Relaxed surfaces of PdAg3 (I4/mmm)

Miller indices refer to the conventional cell with roughly a = 4.1 Å, c = 8.0 Å. A slab's termination, or an adsorbate's site, needn't be the most stable one. Unless it was free, the lattice is the bulk crystal's, which may come from another functional.

A (112) slab (21 Ag and 7 Pd atoms), relaxed in r2SCAN:
28
Lattice="4.9272 0 0 0 5.7634 0 0 0 28.4247" pbc="T T F"
Ag 2.456 1.426 7.185
Ag 4.908 2.882 7.196
Ag 2.456 4.338 7.185
Pd 4.921 0 7.292
Ag 3.236 0 9.545
Ag 0.785 1.446 9.544
Pd 3.241 2.882 9.512
Ag 0.785 4.318 9.544
Pd 1.559 0 11.878
Ag 4.021 1.444 11.87
Ag 1.563 2.882 11.872
Ag 4.021 4.319 11.87
Ag 4.798 0 14.212
Ag 2.335 1.442 14.212
Pd 4.798 2.882 14.212
Ag 2.335 4.322 14.212
Pd 3.11 0 16.546
Ag 0.649 1.444 16.554
Ag 3.106 2.882 16.553
Ag 0.649 4.319 16.554
Ag 1.434 0 18.879
Ag 3.885 1.446 18.881
Pd 1.428 2.882 18.913
Ag 3.885 4.318 18.881
Pd 4.676 0 21.133
Ag 2.213 1.426 21.24
Ag 4.689 2.882 21.228
Ag 2.213 4.338 21.24

A (001) slab (12 Ag and 4 Pd atoms), relaxed in r2SCAN with the first 8 atoms held:
16
Lattice="4.0753 0 0 0 4.0753 0 0 0 28.3882" pbc="T T F"
Ag 0 0 11.197
Pd 2.038 2.038 11.197
Ag 2.038 0 13.195
Ag 0 2.038 13.195
Pd 0 0 15.193
Ag 2.038 2.038 15.193
Ag 2.038 0 17.192
Ag 0 2.038 17.192
Ag 2.038 2.038 7.159
Pd 0 0 7.295
Ag 2.038 0 9.189
Ag 0 2.038 9.189
Ag 0 0 19.191
Pd 2.038 2.038 19.211
Ag 2.038 0 21.163
Ag 0 2.038 21.163

A (100) slab (21 Ag and 7 Pd atoms), relaxed in r2SCAN:
28
Lattice="4.0753 0 0 0 7.9933 0 0 0 26.626" pbc="T T F"
Ag 2.038 1.948 7.19
Ag 0 3.997 7.221
Ag 2.038 6.045 7.19
Pd 0 0 7.316
Ag 0 2.006 9.234
Pd 2.038 3.997 9.183
Ag 0 5.987 9.234
Ag 2.038 0 9.268
Pd 0 0 11.293
Ag 2.038 2.01 11.274
Ag 0 3.997 11.264
Ag 2.038 5.983 11.274
Ag 2.038 0 13.313
Ag 0 2.006 13.313
Pd 2.038 3.997 13.313
Ag 0 5.988 13.313
Pd 0 0 15.333
Ag 2.038 2.01 15.352
Ag 0 3.997 15.362
Ag 2.038 5.983 15.352
Ag 2.038 0 17.358
Ag 0 2.006 17.392
Pd 2.038 3.997 17.443
Ag 0 5.987 17.392
Pd 0 0 19.31
Ag 2.038 1.948 19.435
Ag 0 3.997 19.405
Ag 2.038 6.045 19.435

A (213) slab (42 Ag and 14 Pd atoms), relaxed in r2SCAN:
56
Lattice="4.9272 0 0 -1.5565 17.911 0 0 0 24.93" pbc="T T F"
Ag 1.594 17.398 7.349
Ag 0.718 0.821 7.644
Ag 2.509 9.762 7.698
Pd 3.2 2.185 8.069
Pd 0.013 11.151 8.093
Ag 0.746 3.568 8.316
Ag 2.475 12.507 8.326
Ag 3.203 4.956 8.69
Ag -0.002 13.909 8.69
Ag 0.751 6.351 9.03
Ag 2.463 15.286 9.024
Pd 3.208 7.695 9.47
Pd -0.026 16.647 9.458
Ag 0.733 9.067 9.76
Ag 4.019 0.146 9.881
Ag 1.548 1.551 10.237
Ag 3.231 10.496 10.247
Ag 4.027 2.963 10.6
Ag 0.79 11.899 10.616
Pd 1.555 4.361 10.938
Pd 3.243 13.309 10.945
Ag 4.021 5.744 11.329
Ag 0.784 14.687 11.335
Ag 1.543 7.127 11.701
Ag 3.236 16.06 11.717
Ag 4.028 8.511 12.087
Ag 0.77 17.456 12.101
Pd 4.798 0.952 12.465
Pd 1.556 9.907 12.465
Ag 2.343 2.358 12.829
Ag -0.915 11.303 12.843
Ag -0.123 3.754 13.213
Ag 1.57 12.687 13.229
Ag 2.329 5.127 13.595
Ag -0.908 14.07 13.601
Pd -0.13 6.505 13.985
Pd 1.558 15.453 13.992
Ag 2.323 7.915 14.314
Ag -0.915 16.851 14.33
Ag 3.122 0.352 14.693
Ag -0.118 9.318 14.683
Ag 0.65 1.757 15.049
Ag 2.38 10.747 15.17
Pd 3.139 3.167 15.472
Pd -0.095 12.119 15.46
Ag 0.65 4.528 15.906
Ag 2.362 13.463 15.9
Ag 3.115 5.905 16.24
Ag -0.09 14.858 16.24
Ag 0.638 7.307 16.604
Ag 2.367 16.246 16.614
Pd 3.1 8.663 16.837
Pd -0.087 17.629 16.861
Ag 0.604 10.052 17.232
Ag 3.951 1.082 17.286
Ag 1.519 2.416 17.581
